Relaxed point defects in SrTiV2O8 (C2/m)

Each is one defect in a periodic cell, named by the atoms that it adds and removes. Nearby atoms may have rearranged, and its site needn't be the most stable one. Unless it was free, the lattice is the bulk crystal's, which may come from another functional.

O in place of one V atom (O65Sr8Ti8V15, charge +3, atomic moments summing to 1.7 μB), loosely relaxed in r2SCAN:
96
Lattice="0 -11.2157 0 -8.3882 -5.6078 -7.0902 8.7478 -5.6078 -7.2555" pbc="T T T"
O 0.199 -12.493 -12.512
V 1.314 -19.64 -12.276
O 0.642 -18.037 -12.284
V 1.478 -13.953 -12.239
O 1.492 -11.963 -12.014
O 0.163 -9.688 -12.013
O 0.417 -15.317 -11.942
O -1.58 -16.99 -11.098
Ti 4.267 -19.389 -10.959
O 2.692 -14.132 -11.046
O -1.767 -11.386 -11.009
O 2.525 -8.622 -11.013
Ti 4.546 -13.963 -10.805
Ti 0.019 -11.253 -10.772
Ti 0.271 -16.853 -10.728
Ti -4.029 -8.46 -10.678
O -2.121 -14.21 -10.4
O 2.17 -16.829 -10.347
O -2.134 -8.604 -10.28
O 0.241 -12.784 -9.652
O 5.515 -9.399 -9.707
O 0.165 -18.392 -9.498
O -4.107 -18.143 -9.464
O 4.467 -15.464 -9.503
O -4.103 -12.556 -9.515
V -0.861 -14.133 -9.265
O 3.626 -11.509 -9.266
O 0.056 -10.124 -9.266
O 4.191 -7.233 -9.266
V -5.191 -16.807 -9.164
V 3.408 -16.828 -9.191
O -0.047 -15.682 -9.193
O -4.367 -15.244 -9.167
V -5.156 -11.205 -9.153
V -0.85 -8.558 -9.177
O 4.134 -12.792 -9.1
O -4.372 -9.63 -9.126
O 3.254 -10.969 -8.126
O -1.476 -13.778 -7.764
O -5.808 -17.086 -7.653
O 2.787 -16.565 -7.676
O 7.122 -14.143 -7.73
O -5.769 -11.545 -7.643
O -1.43 -8.322 -7.642
O 7.358 -8.535 -7.541
Sr -4.104 -13.672 -7.185
Sr 0.13 -11.657 -7.209
Sr 4.51 -8.802 -7.176
Sr 0.183 -5.96 -7.173
Sr 4.47 -14.391 -7.134
Sr -4.043 -7.996 -7.119
Sr -8.288 -10.902 -7.035
O 6.207 -11.067 -6.691
O 1.931 -8.216 -6.662
O 6.095 -5.472 -6.674
O 1.852 -13.663 -6.623
O -2.385 -11.319 -6.583
O -2.481 -5.724 -6.571
O -6.748 -14.331 -6.496
O -6.609 -8.663 -6.456
V 5.571 -11.359 -5.185
O 0.41 -10.028 -5.196
V 1.261 -8.461 -5.165
O 4.646 -7.314 -5.194
V 5.427 -5.752 -5.185
V 1.242 -14.02 -5.116
O 4.753 -12.913 -5.138
V -3.038 -11.046 -5.093
O -3.82 -9.479 -5.079
O 0.449 -4.383 -5.137
O -3.904 -15.071 -5.021
V -3.071 -5.433 -5.048
O -4.234 -12.382 -4.851
O 4.482 -10.005 -4.887
O 0.115 -12.716 -4.777
O 0.194 -7.085 -4.848
O 4.408 -4.387 -4.848
O -4.134 -6.788 -4.696
O 2.493 -13.974 -3.959
O 2.474 -8.454 -3.991
O -1.847 -11.123 -3.898
O -1.786 -5.373 -3.933
Ti 0.112 -11.105 -3.654
Ti 4.373 -8.512 -3.626
Ti 0.144 -5.603 -3.641
O 1.939 -11.242 -3.238
O 1.971 -5.611 -3.223
O -2.361 -8.165 -3.112
O -2.45 -2.798 -2.937
O -0.047 -9.614 -2.41
O 0.057 -3.985 -2.314
O -0.244 -12.311 -1.997
V -1.069 -8.236 -2.01
O -0.229 -6.692 -2.048
V -0.876 -2.663 -1.82
Sr -0.01 -10.732 -0.054

O in place of one V atom (O65Sr8Ti8V15, charge -1), loosely relaxed in r2SCAN:
96
Lattice="0 -11.2157 0 -8.3882 -5.6078 -7.0902 8.7478 -5.6078 -7.2555" pbc="T T T"
V 1.419 -19.5 -12.29
O 0.596 -17.935 -12.298
V 1.471 -13.829 -12.272
O 0.602 -12.286 -12.236
O 0.414 -15.222 -12.008
O 0.366 -9.668 -11.941
O 2.642 -19.475 -11.138
O -1.587 -16.804 -11.08
O 2.675 -13.757 -11.094
O -1.69 -11.245 -11.01
Ti 0.331 -16.726 -10.781
Ti 4.6 -13.83 -10.657
Ti 0.111 -11.153 -10.717
Ti -4.026 -8.463 -10.672
Ti 4.545 -8.468 -10.664
O 2.147 -16.62 -10.382
O -2.135 -14.023 -10.374
O 2.223 -11.089 -10.342
O -2.125 -8.387 -10.34
O 4.529 -17.964 -9.604
O 0.193 -18.28 -9.517
O -4.133 -15.599 -9.466
O 0.129 -12.671 -9.485
O 4.678 -12.6 -9.467
O -4.125 -9.982 -9.454
V -5.202 -16.973 -9.169
V 3.436 -16.685 -9.231
O -0.071 -15.579 -9.181
O 4.259 -15.164 -9.186
V -0.919 -14.05 -9.19
O -4.349 -12.912 -9.177
V -5.188 -11.361 -9.164
O 2.927 -11.127 -9.23
O -0.069 -9.976 -9.188
O 4.311 -9.347 -9.205
V -0.877 -8.391 -9.189
O -4.334 -7.296 -9.147
O 2.274 -11.283 -8.138
O 7.108 -14.359 -7.808
O 7.075 -8.686 -7.796
O 2.822 -17.028 -7.711
O -5.86 -16.708 -7.665
O -1.577 -13.749 -7.684
O -5.883 -11.1 -7.677
O -1.477 -8.106 -7.664
Sr 8.707 -10.839 -7.271
Sr 4.651 -13.669 -7.224
Sr 4.5 -8.002 -7.23
Sr 0.227 -5.97 -7.172
Sr -4.127 -14.394 -7.094
Sr -0.221 -11.534 -7.147
Sr -4.088 -8.783 -7.067
O 2.047 -13.884 -6.677
O 6.236 -11.521 -6.656
O -2.576 -10.876 -6.681
O 1.913 -8.329 -6.693
O -6.71 -14.198 -6.551
O 6.173 -5.88 -6.643
O -2.448 -5.333 -6.644
O -6.634 -8.438 -6.533
V 1.332 -14.142 -5.199
O -3.89 -12.789 -5.162
V 5.576 -11.198 -5.16
O 0.423 -10.095 -5.173
O 4.743 -9.639 -5.196
V 1.269 -8.568 -5.181
V 5.491 -5.594 -5.155
O 0.491 -4.467 -5.172
O 4.723 -4.032 -5.167
V -3.134 -11.249 -5.124
O -3.809 -7.195 -5.097
V -3.032 -5.629 -5.109
O 0.261 -12.786 -4.909
O 0.245 -7.179 -4.877
O 4.435 -6.932 -4.858
O 4.504 -12.546 -4.849
O -4.108 -4.306 -4.784
O -4.181 -9.96 -4.745
O 2.512 -14.184 -3.962
O -1.752 -11.247 -4.04
O 2.505 -8.627 -4.001
O -1.732 -5.572 -3.988
Ti 0.039 -11.301 -3.614
Ti 4.353 -8.512 -3.616
Ti 0.101 -5.665 -3.602
O 1.988 -11.425 -3.261
O -2.203 -8.529 -3.268
O 2.008 -5.787 -3.278
O -2.243 -2.798 -3.247
O 0.073 -9.764 -2.378
O 0.035 -4.144 -2.365
V -1.019 -8.43 -2.078
O -0.226 -6.839 -2.069
V -1.049 -2.792 -2.064
O -0.24 -12.432 -2.044
Sr 0.006 -10.84 -0.004

O in place of one V atom (O65Sr8Ti8V15, charge -5), loosely relaxed in r2SCAN:
96
Lattice="0 -11.2157 0 -8.3882 -5.6078 -7.0902 8.7478 -5.6078 -7.2555" pbc="T T T"
V 1.439 -19.644 -12.429
O 0.465 -18.159 -12.38
O 0.519 -15.518 -12.424
V 1.468 -14.014 -12.418
O 0.461 -12.644 -12.097
O 0.477 -9.827 -12.112
O 2.673 -19.546 -11.29
O -1.588 -16.774 -11.286
O 2.649 -14.158 -11.228
O -1.626 -11.184 -11.061
Ti 0.349 -16.815 -10.975
Ti 4.538 -14.003 -10.694
Ti -4 -8.529 -10.728
Ti 4.56 -8.515 -10.748
O 2.182 -16.866 -10.585
Ti 0.538 -11.229 -10.613
O 2.172 -11.239 -10.48
O -2.134 -13.837 -10.25
O -2.157 -8.562 -10.197
O 4.582 -9.78 -9.655
O 0.092 -15.444 -9.576
O 0.056 -18.163 -9.547
O 4.527 -12.798 -9.541
O 4.274 -15.478 -9.366
O -4.193 -15.349 -9.425
O 4.196 -18.367 -9.301
O -4.214 -18.275 -9.332
V 3.275 -16.887 -9.238
V -5.116 -16.796 -9.156
O -4.358 -12.642 -9.221
O 0.128 -9.837 -9.188
O -4.381 -9.748 -9.19
V -0.849 -14.025 -9.149
O 0.087 -12.577 -9.144
V -5.364 -11.202 -9.129
V -0.829 -8.405 -9.138
O 2.395 -16.831 -7.823
O 6.94 -13.675 -7.826
O 6.909 -8.754 -7.829
O -6.242 -11.238 -7.726
O 2.99 -11.229 -7.728
O -1.469 -14.377 -7.631
O -1.394 -8.137 -7.587
O -5.558 -16.732 -7.54
Sr 8.333 -11.245 -7.422
Sr 4.169 -9.144 -7.415
Sr -0.097 -16.8 -7.334
Sr 4.184 -13.306 -7.287
Sr -4.107 -14.181 -7.185
Sr -3.982 -8.207 -7.132
Sr 0.689 -11.203 -7.045
Sr -8.051 -5.62 -6.954
O 5.9 -11.241 -6.795
O 1.747 -8.634 -6.757
O -6.689 -14.251 -6.716
O 1.749 -13.822 -6.744
O -1.98 -11.22 -6.66
O -6.604 -8.128 -6.671
O -2.558 -5.732 -6.699
O 6.568 -5.564 -6.685
O 3.11 -11.213 -6.231
V -2.891 -11.219 -5.261
V 5.72 -5.55 -5.251
V 1.208 -13.997 -5.18
O -3.865 -12.634 -5.211
V 5.421 -11.167 -5.19
O -3.852 -9.792 -5.208
V 1.221 -8.424 -5.192
O 0.301 -6.926 -5.153
O 4.657 -6.974 -5.08
V -3.127 -5.637 -5.122
O 0.269 -4.266 -5.135
O -3.995 -4.144 -5.073
O 4.693 -4.092 -5.09
O 4.735 -9.583 -4.953
O -4.064 -7.07 -4.968
O 4.676 -12.698 -4.82
O 0.272 -12.582 -4.822
O 0.274 -9.824 -4.8
O 2.486 -14.101 -4.058
O 2.504 -8.31 -4.078
O -1.801 -5.623 -4.022
O -1.825 -11.219 -3.842
Ti 4.408 -8.213 -3.699
Ti 0.073 -5.61 -3.72
Ti -0.047 -11.213 -3.416
O 1.99 -5.594 -3.395
O -2.21 -8.541 -3.301
O -2.211 -2.672 -3.309
O 1.91 -11.223 -3.074
O -0.081 -6.982 -2.346
O -0.098 -4.25 -2.33
O -0.19 -12.555 -1.978
O -0.181 -9.891 -1.974
V -1.106 -8.388 -2.044
V -1.119 -2.839 -2.042

O in place of one V atom (O65Sr8Ti8V15, charge +2, atomic moments summing to 0.9 μB), relaxed in r2SCAN:
96
Lattice="0 -11.2157 0 -8.3882 -5.6078 -7.0902 8.7478 -5.6078 -7.2555" pbc="T T T"
O 0.194 -12.494 -12.514
V 1.363 -19.647 -12.253
O 0.665 -18.046 -12.278
V 1.479 -13.952 -12.235
O 1.494 -11.963 -12.025
O 0.192 -9.689 -12.003
O 0.408 -15.312 -11.949
O -1.582 -16.995 -11.095
O 2.683 -14.121 -11.037
O -1.762 -11.381 -11.01
O 2.561 -8.639 -10.993
Ti 4.342 -19.453 -10.861
Ti 0.025 -11.247 -10.774
Ti 0.28 -16.856 -10.741
Ti -4.034 -8.466 -10.665
O 2.15 -16.785 -10.367
O -2.118 -14.206 -10.401
O -2.127 -8.602 -10.281
O 0.247 -12.78 -9.656
O 5.347 -9.416 -9.663
O 0.171 -18.389 -9.491
O -4.105 -18.147 -9.458
O 4.478 -15.438 -9.501
O -4.098 -12.556 -9.521
V -0.859 -14.131 -9.267
O 0.058 -10.121 -9.262
O 4.131 -18.368 -9.231
V -5.188 -16.805 -9.161
V 3.38 -16.774 -9.191
O -0.057 -15.682 -9.193
O -4.362 -15.244 -9.171
O 3.548 -11.543 -9.228
V -5.159 -11.211 -9.159
V -0.845 -8.554 -9.178
O 4.137 -12.798 -9.093
O -4.368 -9.631 -9.122
O 3.208 -11.027 -8.064
O -1.47 -13.771 -7.764
O -5.814 -17.084 -7.652
O 2.754 -16.486 -7.678
O 7.126 -14.148 -7.736
O -5.776 -11.554 -7.648
O 7.32 -8.56 -7.581
O -1.432 -8.324 -7.643
Sr 4.548 -8.811 -7.252
Sr -4.095 -13.656 -7.16
Sr 0.124 -11.648 -7.201
Sr 0.19 -5.959 -7.161
Sr 4.48 -14.388 -7.129
Sr -4.041 -7.986 -7.109
Sr -8.293 -10.88 -7.047
O 6.229 -11.111 -6.691
O 1.913 -8.201 -6.673
O 6.106 -5.454 -6.673
O 1.868 -13.649 -6.635
O -2.395 -11.332 -6.584
O -2.519 -5.732 -6.597
O -6.712 -14.342 -6.48
O -6.601 -8.664 -6.449
V 5.577 -11.367 -5.186
O 0.417 -10.026 -5.188
V 1.262 -8.455 -5.168
O 4.661 -7.314 -5.214
V 5.433 -5.752 -5.189
O 0.482 -4.377 -5.151
O -3.91 -15.081 -5.064
V 1.255 -14.014 -5.131
O 4.752 -12.917 -5.129
V -3.039 -11.057 -5.083
O -3.84 -9.488 -5.076
V -3.078 -5.422 -5.062
O 4.498 -10.002 -4.904
O 0.125 -12.712 -4.797
O -4.163 -12.406 -4.796
O 0.214 -7.086 -4.84
O 4.41 -4.392 -4.843
O -4.139 -6.786 -4.688
O 2.498 -13.967 -3.962
O 2.489 -8.451 -3.997
O -1.745 -5.389 -4.002
O -1.831 -11.088 -3.901
Ti 0.103 -11.123 -3.645
Ti 4.369 -8.513 -3.64
Ti -4.195 -8.349 -3.559
Ti 0.119 -5.562 -3.615
O 1.944 -11.244 -3.232
O 1.983 -5.618 -3.229
O -2.353 -8.165 -3.119
O -2.457 -2.813 -2.93
O -0.035 -9.617 -2.403
O 0.054 -4.008 -2.316
O -0.272 -12.336 -2.026
V -1.061 -8.241 -2.015
O -0.224 -6.697 -2.046
V -0.961 -2.685 -1.882
Sr 0 -10.739 -0.06

O in place of one V atom (O65Sr8Ti8V15, charge +4, atomic moments summing to 0.8 μB), loosely relaxed in r2SCAN:
96
Lattice="0 -11.2157 0 -8.3882 -5.6078 -7.0902 8.7478 -5.6078 -7.2555" pbc="T T T"
O 0.267 -12.474 -12.493
V 1.33 -19.662 -12.259
O 0.663 -18.06 -12.28
V 1.501 -13.952 -12.23
O 0.456 -15.314 -11.957
O 1.529 -11.948 -11.952
O 0.163 -9.698 -12.002
O -1.569 -16.956 -11.216
O 2.698 -14.121 -10.987
O -1.753 -11.388 -10.966
O 2.522 -8.654 -10.968
Ti 4.26 -19.408 -10.934
Ti 0.258 -16.867 -10.731
Ti -4.035 -14.114 -10.691
Ti 0.031 -11.231 -10.735
Ti -4.032 -8.455 -10.672
O 2.167 -16.829 -10.372
O -2.131 -14.209 -10.416
O -2.128 -8.595 -10.281
O 0.234 -12.777 -9.625
O 5.487 -9.394 -9.648
O 0.145 -18.367 -9.494
O -4.104 -18.134 -9.482
O 4.465 -15.446 -9.521
O -4.107 -12.57 -9.484
O 4.212 -18.412 -9.275
V -0.874 -14.137 -9.278
O 3.686 -11.501 -9.255
V -5.2 -16.811 -9.169
V 3.397 -16.808 -9.209
O -0.052 -15.685 -9.222
O -4.367 -15.258 -9.167
O 0.078 -10.105 -9.236
V -0.855 -8.546 -9.168
O 4.026 -12.758 -9.144
V -5.149 -11.206 -9.137
O -4.358 -9.63 -9.132
O 3.326 -10.939 -8.166
O -1.486 -13.819 -7.768
O -5.814 -17.087 -7.658
O 2.783 -16.555 -7.691
O 7.173 -14.121 -7.68
O -5.771 -11.523 -7.628
O -1.445 -8.326 -7.636
O 7.4 -8.519 -7.517
Sr -4.124 -13.72 -7.182
Sr 0.037 -11.688 -7.191
Sr -4.041 -7.958 -7.163
Sr 0.185 -5.933 -7.176
Sr 4.517 -14.47 -7.11
Sr 4.575 -8.651 -7.13
Sr -8.285 -10.918 -7.031
O 6.071 -11.058 -6.785
O 1.958 -8.222 -6.659
O 1.871 -13.661 -6.637
O -2.434 -11.417 -6.632
O -2.467 -5.681 -6.577
O 6.102 -5.507 -6.649
O -6.721 -14.351 -6.475
O -6.563 -8.633 -6.437
O 4.721 -12.904 -5.152
V 5.519 -11.344 -5.236
O 0.403 -10.031 -5.21
O -3.819 -9.511 -5.156
V 1.265 -8.465 -5.174
V 1.257 -14.014 -5.129
V -3.062 -11.114 -5.139
O 4.615 -7.274 -5.139
V 5.449 -5.747 -5.143
O 0.463 -4.377 -5.136
O -3.901 -15.093 -4.98
V -3.053 -5.442 -5.046
O -4.264 -12.413 -4.864
O 4.458 -9.986 -4.898
O 0.203 -7.082 -4.86
O 0.122 -12.717 -4.793
O 4.429 -4.377 -4.843
O -4.112 -6.821 -4.724
O 2.493 -13.969 -3.958
O -1.869 -11.158 -3.958
O 2.457 -8.46 -3.978
O -1.77 -5.387 -3.929
Ti 0.109 -11.113 -3.678
Ti -4.177 -8.439 -3.677
Ti 0.164 -5.607 -3.653
O 1.921 -11.229 -3.237
O 1.986 -5.618 -3.217
O -2.458 -8.083 -2.994
O -2.456 -2.835 -2.889
O -0.124 -9.615 -2.436
O 0.063 -3.997 -2.306
O -0.252 -12.306 -2.021
V -1.082 -8.217 -1.983
O -0.207 -6.705 -2.05
V -0.859 -2.667 -1.81
Sr -0.003 -10.721 -0.056

O in place of one V atom (O65Sr8Ti8V15, charge -4, atomic moments summing to 0.8 μB), loosely relaxed in r2SCAN:
96
Lattice="0 -11.2157 0 -8.3882 -5.6078 -7.0902 8.7478 -5.6078 -7.2555" pbc="T T T"
V 1.441 -19.649 -12.419
O 0.494 -18.148 -12.379
O 0.536 -15.524 -12.416
V 1.455 -14.003 -12.41
O 0.419 -12.646 -12.12
O 0.441 -9.818 -12.135
O -1.568 -16.801 -11.255
O 2.639 -19.546 -11.24
O 2.619 -14.115 -11.197
O -1.685 -11.204 -11.075
Ti 0.393 -16.818 -10.971
Ti 0.506 -11.223 -10.653
Ti -3.997 -8.527 -10.722
Ti 4.519 -8.503 -10.7
O 2.221 -16.829 -10.558
Ti 4.494 -13.933 -10.647
O 2.14 -11.232 -10.522
O -2.129 -13.885 -10.303
O -2.142 -8.517 -10.276
O 0.107 -15.446 -9.567
O 0.094 -18.171 -9.549
O 4.447 -12.757 -9.456
O 4.478 -9.7 -9.529
O -4.184 -15.364 -9.409
O -4.214 -18.292 -9.347
O 4.257 -18.279 -9.286
O 4.264 -15.393 -9.258
V -5.128 -16.81 -9.172
V 3.293 -16.833 -9.195
V -0.852 -14.032 -9.177
O -4.333 -12.661 -9.246
O 0.069 -12.574 -9.173
V -5.331 -11.215 -9.153
O -4.333 -9.767 -9.223
O 0.093 -9.838 -9.205
V -0.839 -8.389 -9.173
O 2.405 -16.843 -7.787
O 7.004 -13.712 -7.798
O 6.966 -8.723 -7.808
O -1.471 -14.344 -7.653
O -6.192 -11.233 -7.742
O -5.607 -16.759 -7.571
O 2.978 -11.18 -7.617
O -1.427 -8.12 -7.631
Sr 8.381 -11.25 -7.429
Sr -0.124 -16.813 -7.344
Sr 4.422 -13.64 -7.26
Sr 4.378 -8.834 -7.329
Sr -4.092 -14.19 -7.159
Sr 0.506 -11.2 -7.081
Sr -4.014 -8.241 -7.114
Sr -8.096 -5.626 -6.988
O 5.926 -11.241 -6.779
O -6.655 -14.255 -6.69
O 1.884 -13.807 -6.721
O -2.06 -11.19 -6.682
O 1.857 -8.645 -6.732
O -6.606 -8.12 -6.658
O -2.602 -5.677 -6.713
O 6.505 -5.576 -6.703
O 2.948 -11.215 -6.259
V 5.665 -5.586 -5.262
V 1.254 -13.997 -5.193
O -3.886 -12.636 -5.178
V -2.928 -11.216 -5.247
V 5.465 -11.202 -5.172
V 1.248 -8.431 -5.198
O 0.326 -6.932 -5.184
O 0.317 -4.272 -5.17
O -3.894 -9.804 -5.145
O 4.641 -7.057 -5.13
V -3.129 -5.622 -5.122
O 4.649 -4.112 -5.113
O 4.665 -9.669 -4.959
O -4.015 -4.146 -5.002
O 4.629 -12.705 -4.896
O 0.277 -12.593 -4.881
O 0.271 -9.828 -4.859
O -4.051 -7.066 -4.943
O -1.777 -5.617 -4.058
O 2.481 -14.088 -4.018
O 2.493 -8.342 -4.043
O -1.817 -11.224 -3.859
Ti 0.1 -5.613 -3.757
Ti 4.408 -8.266 -3.681
Ti -0.038 -11.225 -3.468
O 2.008 -5.604 -3.406
O -2.237 -2.705 -3.276
O -2.259 -8.519 -3.246
O 1.93 -11.217 -3.13
O -0.079 -6.989 -2.372
O -0.093 -4.263 -2.351
V -1.087 -8.397 -2.052
V -1.097 -2.845 -2.054
O -0.163 -12.568 -2.036
O -0.166 -9.898 -2.027

Sr in place of one O atom (O63Sr9Ti8V16, charge +2), loosely relaxed in r2SCAN:
96
Lattice="0 -11.2157 0 -8.3882 -5.6078 -7.0902 8.7478 -5.6078 -7.2555" pbc="T T T"
V 1.431 -19.631 -12.3
V 1.434 -14.027 -12.301
O 0.473 -12.56 -12.226
O 0.469 -9.881 -12.228
O 0.46 -18.177 -12.105
O 0.464 -15.483 -12.11
O 2.614 -19.691 -11.063
O 2.616 -13.966 -11.064
O -1.618 -11.215 -11.105
O -1.618 -16.825 -10.924
Ti 0.319 -11.219 -10.808
Ti 0.306 -16.827 -10.725
Ti 4.484 -13.963 -10.68
Ti 4.482 -8.473 -10.678
Ti -4.01 -14.043 -10.634
Ti -4.012 -8.381 -10.633
O 2.161 -16.829 -10.368
O -2.131 -14.085 -10.388
O 2.148 -11.22 -10.398
O -2.133 -8.348 -10.387
O 4.36 -15.393 -9.351
O 0.015 -12.554 -9.382
V 3.492 -11.22 -9.351
O 0.019 -9.877 -9.387
O -4.28 -18.251 -9.251
O 4.358 -18.26 -9.345
O 0.051 -18.196 -9.277
O 0.06 -15.455 -9.284
O -4.203 -12.691 -9.289
O -4.206 -9.724 -9.279
V -5.286 -16.814 -9.179
V 3.368 -16.826 -9.164
O -4.283 -15.376 -9.245
V -0.91 -14.011 -9.187
O 4.333 -12.732 -9.158
V -5.153 -11.209 -9.154
O 4.327 -9.703 -9.157
V -0.914 -8.428 -9.185
O 7.269 -14.151 -7.753
O 7.268 -8.282 -7.752
O -6.103 -16.822 -7.748
O -1.575 -13.843 -7.655
O -5.858 -11.217 -7.662
O -1.578 -8.605 -7.653
O 2.721 -16.823 -7.64
Sr 8.55 -16.825 -7.334
Sr -0.704 -11.212 -7.295
Sr 0.051 -16.819 -7.201
Sr 4.797 -14.285 -7.173
Sr 4.799 -8.146 -7.172
Sr -4.132 -13.967 -7.07
Sr -8.276 -11.222 -7.091
Sr -4.129 -8.428 -7.069
O -3.072 -11.231 -6.827
O -2.517 -5.617 -6.711
O 6.014 -5.606 -6.71
O 2.318 -13.851 -6.629
O 6.42 -11.217 -6.63
O 2.317 -8.581 -6.627
O -6.629 -13.922 -6.548
O -6.625 -8.512 -6.549
Sr 2.63 -11.215 -5.937
V 1.4 -14.025 -5.242
O 0.481 -12.52 -5.246
V -3.276 -11.215 -5.16
O 0.478 -9.91 -5.245
V 1.397 -8.404 -5.241
O 4.605 -12.609 -5.077
V 5.701 -11.215 -5.138
O 4.607 -9.821 -5.078
O 0.436 -6.949 -5.132
V -3.038 -5.605 -5.132
V 5.486 -5.605 -5.11
O 0.439 -4.264 -5.13
O -3.988 -7.054 -4.878
O 4.548 -7.063 -4.932
O -3.981 -4.15 -4.892
O 4.547 -4.148 -4.928
O -4.103 -12.683 -4.808
O -4.094 -9.738 -4.822
O -1.706 -11.217 -4.45
O -1.684 -5.606 -4.08
O 2.47 -13.929 -3.928
O 2.472 -8.498 -3.932
Ti 0.072 -11.217 -3.75
Ti 0.173 -5.608 -3.677
O 2.041 -11.212 -3.458
O 2.067 -5.604 -3.296
O -2.333 -8.357 -3.137
O -2.336 -2.864 -3.132
O -0.111 -12.548 -2.42
O -0.109 -9.887 -2.419
O -0.055 -6.95 -2.27
O -0.054 -4.269 -2.266
V -1.003 -8.406 -2.09
V -1.003 -2.815 -2.089

Sr in place of one O atom (O63Sr9Ti8V16, charge +4), loosely relaxed in r2SCAN:
96
Lattice="0 -11.2157 0 -8.3882 -5.6078 -7.0902 8.7478 -5.6078 -7.2555" pbc="T T T"
O 0.742 -10.064 -12.381
V 1.525 -14.129 -12.267
V 1.473 -19.671 -12.227
O 0.682 -15.63 -12.177
O 0.536 -12.66 -12.187
O 0.414 -18.339 -11.923
O -1.572 -11.043 -11.178
O -1.554 -16.731 -11.08
O 2.732 -13.831 -11.05
Ti 0.207 -11.308 -10.867
O 2.627 -8.659 -10.939
Ti 4.638 -8.52 -10.657
Ti -4.023 -19.538 -10.638
Ti 0.263 -16.837 -10.624
O 2.209 -11.323 -10.369
O 2.176 -16.894 -10.273
O -2.128 -14.031 -10.301
O -2.062 -8.31 -10.311
O 0.431 -9.702 -9.585
O 4.579 -18.146 -9.55
O -4.032 -9.891 -9.458
O -4.212 -15.495 -9.354
O 0.004 -12.479 -9.406
O 0.138 -15.419 -9.321
O 4.253 -15.209 -9.292
V -5.271 -16.863 -9.182
V 3.495 -16.813 -9.206
V -0.876 -13.994 -9.169
O -4.276 -12.817 -9.209
V -5.082 -11.262 -9.155
V 2.346 -10.092 -9.199
V -0.812 -8.409 -9.192
O -4.344 -18.364 -9.108
O -0.012 -18.088 -9.127
O 4.029 -9.537 -9.111
O -6.14 -16.643 -7.757
O 2.117 -10.85 -7.774
O -1.424 -8.845 -7.708
O 7.213 -8.175 -7.705
O 3.014 -17.043 -7.642
O 7.303 -14.277 -7.608
O -1.453 -13.867 -7.616
O -5.696 -11.011 -7.63
Sr 8.256 -16.87 -7.513
Sr -0.311 -11.28 -7.192
Sr -3.964 -8.873 -7.186
Sr -3.941 -14.119 -7.15
Sr 4.705 -13.831 -7.148
Sr 4.596 -8.012 -7.13
Sr 0.547 -5.516 -7.058
Sr -8.192 -11.514 -6.995
O -2.816 -11.37 -6.776
O 1.924 -8.236 -6.767
O 6.26 -11.471 -6.692
O 5.909 -5.684 -6.738
O 2.091 -14.36 -6.605
O -2.026 -5.535 -6.507
O -6.498 -13.759 -6.4
O -6.4 -8.337 -6.439
Sr -5.852 -5.858 -5.427
O 0.446 -12.598 -5.195
V -3.167 -11.473 -5.153
V 5.611 -11.161 -5.192
O 0.318 -9.905 -5.152
V 1.282 -8.431 -5.248
V 1.367 -14.099 -5.137
O 4.767 -9.622 -5.148
V 5.441 -5.487 -5.148
O 4.642 -3.96 -5.076
O -3.773 -7.2 -5.031
V -2.755 -5.705 -5.04
O -4.062 -12.936 -4.947
O 4.552 -12.522 -4.873
O 0.343 -6.986 -4.933
O -3.94 -4.387 -4.857
O -4.067 -9.96 -4.83
O 4.497 -6.889 -4.806
O 0.33 -4.26 -4.841
O -1.751 -11.455 -4.263
O 2.517 -8.533 -4.063
O 2.517 -14.034 -3.873
Ti 0.173 -11.294 -3.812
O -1.704 -5.693 -3.732
Ti -4.169 -8.606 -3.64
Ti 4.348 -8.458 -3.611
Ti 0.209 -5.663 -3.495
O 2.018 -11.242 -3.382
O 2.071 -5.665 -3.235
O -2.31 -3.088 -3.058
O -2.596 -8.078 -2.761
O -0.373 -9.951 -2.459
O -0.084 -12.671 -2.41
O -0.017 -7.096 -2.12
V -1.089 -8.448 -1.969
O -0.039 -4.378 -1.992
V -0.964 -2.897 -1.976
